Relaxed surfaces of SnV4O12 (P-1)

Miller indices refer to the conventional cell with roughly a = 5.0 Å, b = 7.0 Å, c = 6.6 Å, alpha = 90.0°, beta = 110.0°, gamma = 69.2°. A slab's termination, or an adsorbate's site, needn't be the most stable one. Unless it was free, the lattice is the bulk crystal's, which may come from another functional.

A (010) slab (24 O, 2 Sn and 8 V atoms), relaxed in r2SCAN+rVV10:
34
Lattice="4.961 0 0 -2.3733 6.236 0 0 0 27.1657" pbc="T T F"
O 1.718 1.977 6.539
V 0.936 1.988 7.904
O -0.327 3.262 8.125
O 0.578 0.39 8.469
O 1.797 2.715 9.292
O 0.88 5.399 9.434
V 0.096 3.959 9.71
Sn 4.94 0.001 10.345
O 4.046 1.855 10.449
O -1.437 4.428 10.353
V 2.475 2.328 11.002
O 1.672 0.896 11.222
O 0.93 3.561 11.331
O 1.864 5.827 12.19
O 2.86 2.981 12.634
V 1.214 4.455 12.967
O -0.276 4.91 13.418
O 0.376 2.517 13.747
V -1.114 2.972 14.199
O 2.201 4.446 14.532
O 3.197 1.6 14.975
O -0.83 3.866 15.835
O 0.801 0.295 15.944
V 2.587 5.099 16.164
O 1.015 5.572 16.717
Sn 2.495 1.191 16.821
O 1.537 2.999 16.813
V 0.004 3.468 17.456
O 4.181 2.028 17.732
O -1.697 4.713 17.874
O 1.896 0.801 18.697
O 0.427 4.165 19.041
V -0.836 5.439 19.261
O -1.618 5.451 20.627

A (10-2) slab (48 O, 4 Sn and 16 V atoms), relaxed in r2SCAN+rVV10:
68
Lattice="7.0101 0 0 3.2869 9.0559 0 0 0 26.2724" pbc="T T F"
O 5.256 3.863 7.335
O 3.54 5.78 7.377
O 1.605 4.061 7.469
O 6.764 6.083 7.52
O 8.957 7.705 7.779
O 1.326 1.402 7.94
O 5.544 1.336 8.008
V 8.494 6.004 7.969
V 5.008 6.049 8.124
Sn 10.264 9.013 8.447
V 5.194 2.884 8.605
O 4.792 7.702 8.563
V 1.625 2.906 8.666
O 3.396 2.903 9.133
O 6.914 3.196 9.301
O 8.549 5.723 9.52
O 5 5.176 9.619
O 6.965 0.404 10.402
O 3.359 0.459 10.373
O 5.185 2.431 10.694
O 1.631 2.694 10.721
V 3.411 2.612 11.261
V 6.847 2.789 11.265
O 3.435 6.963 11.283
O 6.394 7.076 11.309
Sn 5.02 5.644 11.589
V 6.685 8.697 11.766
O 3.654 4.169 11.885
O 6.601 4.307 11.88
V 3.197 8.498 11.857
O 8.451 8.628 12.256
O 4.904 8.827 12.444
O 3.39 1.643 12.579
O 6.889 1.783 12.674
O 4.936 6.082 13.598
O 8.435 6.221 13.693
O 3.198 8.093 13.828
O 6.661 8.292 14.016
O 5.225 3.558 14.393
O 8.172 3.696 14.387
V 4.905 8.423 14.415
V 8.427 8.223 14.507
Sn 6.805 2.221 14.684
O 5.431 0.789 14.964
O 1.38 0.902 14.989
V 4.978 5.076 15.007
V 8.414 5.252 15.011
O 3.184 5.171 15.551
O 6.641 5.433 15.578
O 8.467 7.406 15.899
O 4.861 7.46 15.87
O 6.825 2.689 16.654
O 3.276 2.142 16.752
O 4.911 4.668 16.971
O 8.429 4.961 17.139
V 3.19 4.958 17.606
O 7.033 0.163 17.71
V 6.631 4.98 17.667
Sn 4.848 7.907 17.825
V 6.817 1.815 18.149
V 3.331 1.86 18.304
O 3.489 6.462 18.332
O 6.281 6.529 18.264
O 2.868 0.16 18.494
O 5.061 1.782 18.753
O 3.21 3.803 18.803
O 1.275 2.085 18.895
O 6.569 4.001 18.937

A (121) slab (48 O, 4 Sn and 16 V atoms), relaxed in r2SCAN+rVV10:
68
Lattice="8.1894 0 0 3.739 8.8713 0 0 0 24.4967" pbc="T T F"
O 11.378 8.06 6.212
O 4.571 2.432 7.142
O 5.194 5.554 7.24
O 7.546 1.651 7.425
O 7.876 5.93 7.377
V 10.862 8.797 7.502
O 2.018 1.518 7.702
O 9.123 8.6 7.654
V 4.817 3.974 7.866
Sn 3.775 0.727 8.089
V 6.681 6.076 8.364
O 6.532 7.825 8.605
V 8.805 1.934 8.665
O 6.297 4.032 8.746
O 3.705 8.431 8.908
O 8.89 3.511 8.953
O 3.634 4.064 9.052
O 4.068 1.319 10.023
O 7.219 1.978 10.087
O 7.524 5.599 10.087
O 1.434 1.128 10.196
O 4.853 6.324 10.157
V 7.039 3.578 10.44
V 4.696 8.015 10.393
O 10.235 5.728 10.662
Sn 3.789 4.752 10.955
V 2.894 1.398 11.224
O 5.551 3.729 11.224
V 8.725 5.955 11.417
O 6.195 8.301 11.39
O 2.77 3.08 11.592
O 3.578 8.141 11.629
O 8.263 3.874 11.733
O 8.662 7.567 11.691
O 3.734 0.866 12.764
O 7.074 6.044 12.806
O 1.038 1.66 12.905
O 3.97 5.471 12.868
O 9.541 5.31 13.107
V 7.012 7.657 13.08
O 6.447 1.012 13.273
V 9.103 3.343 13.272
Sn 3.758 8.859 13.542
O 5.502 7.884 13.835
V 4.959 1.163 14.056
V 2.852 5.597 14.103
O 2.374 3.613 14.3
O 10.884 7.288 14.339
O 4.779 2.762 14.41
O 8.213 8.013 14.409
O 7.93 3.421 14.474
O 8.364 0.677 15.445
O 3.107 1.229 15.543
O 3.843 5.181 15.588
O 5.701 0.709 15.751
V 3.193 2.807 15.832
O 9.205 5.786 15.891
V 9.055 7.535 16.133
Sn 8.223 4.013 16.408
V 7.181 0.767 16.631
O 1.79 3.223 16.795
O 6.613 5.012 16.843
V 4.874 4.815 16.995
O 4.451 3.09 17.071
O 7.861 7.682 17.12
O 10.542 8.057 17.256
O 7.426 2.309 17.354
O 4.358 5.552 18.285
